Relaxed point defects in Zr5O2N (C2/c)

Each is one defect in a periodic cell, named by the atoms that it adds and removes. Nearby atoms may have rearranged, and its site needn't be the most stable one. Unless it was free, the lattice is the bulk crystal's, which may come from another functional.

One interstitial H atom (HN8O16Zr40), relaxed in r2SCAN with the lattice free:
65
Lattice="2.9832 5.6254 -7.8191 5.9678 -0.002 -15.6393 -7.976 0.0003 -7.8043" pbc="T T T"
Zr 0.727 3.799 -27.788
O 0.027 2.819 -25.879
Zr -1.251 4.685 -25.409
Zr 1.7 3.73 -24.614
Zr -0.734 1.823 -23.89
Zr 4.717 4.641 -23.886
N -2.005 0.011 -23.445
Zr -0.23 4.709 -22.295
O -1.486 2.794 -21.992
O 4.004 5.609 -21.97
Zr -2.742 0.925 -21.473
Zr 2.723 3.753 -21.502
O 1.44 5.619 -21.029
Zr 0.199 1.892 -20.703
Zr 5.683 4.704 -20.705
Zr 3.22 0.993 -19.99
Zr -2.251 3.8 -19.97
N -3.486 0.007 -19.543
N 1.98 2.812 -19.546
N -3.495 5.622 -19.539
Zr 0.743 4.637 -19.116
Zr -1.715 0.922 -18.374
Zr 3.759 3.734 -18.387
O 2.523 0.006 -18.076
O -2.969 2.82 -18.064
Zr 1.238 1.871 -17.591
Zr -4.243 4.683 -17.582
O -0.042 0.009 -17.116
O 5.447 2.82 -17.106
Zr 4.207 0.883 -16.877
Zr -1.288 3.733 -16.789
Zr -3.755 1.83 -16.061
Zr 1.728 4.645 -16.064
N 0.486 2.816 -15.636
Zr -0.75 0.985 -15.204
H 4.136 1.827 -15.184
Zr 4.741 3.84 -15.216
Zr 2.226 1.894 -14.473
Zr -3.211 4.706 -14.471
O 1.025 5.62 -14.151
O -4.458 2.811 -14.146
Zr -0.259 3.754 -13.679
O 3.942 2.817 -13.165
O -1.537 5.616 -13.209
Zr -2.786 1.895 -12.88
Zr 2.695 4.709 -12.88
Zr 0.226 0.979 -12.155
N -1.007 2.809 -11.729
Zr 3.219 1.822 -11.295
Zr -2.241 4.642 -11.295
Zr -4.701 0.917 -10.566
Zr 0.773 3.718 -10.575
O -0.471 0.009 -10.237
Zr -1.752 1.872 -9.771
O -3.028 0.009 -9.297
O 2.45 2.82 -9.304
Zr 1.205 0.922 -8.981
N 2.981 0.007 -7.822
N -2.493 2.817 -7.817
Zr -3.732 0.984 -7.387
Zr 1.745 3.806 -7.393
Zr -0.716 1.897 -6.659
Zr 2.239 0.945 -5.865
O 0.961 2.806 -5.399
Zr 0.26 1.829 -3.483
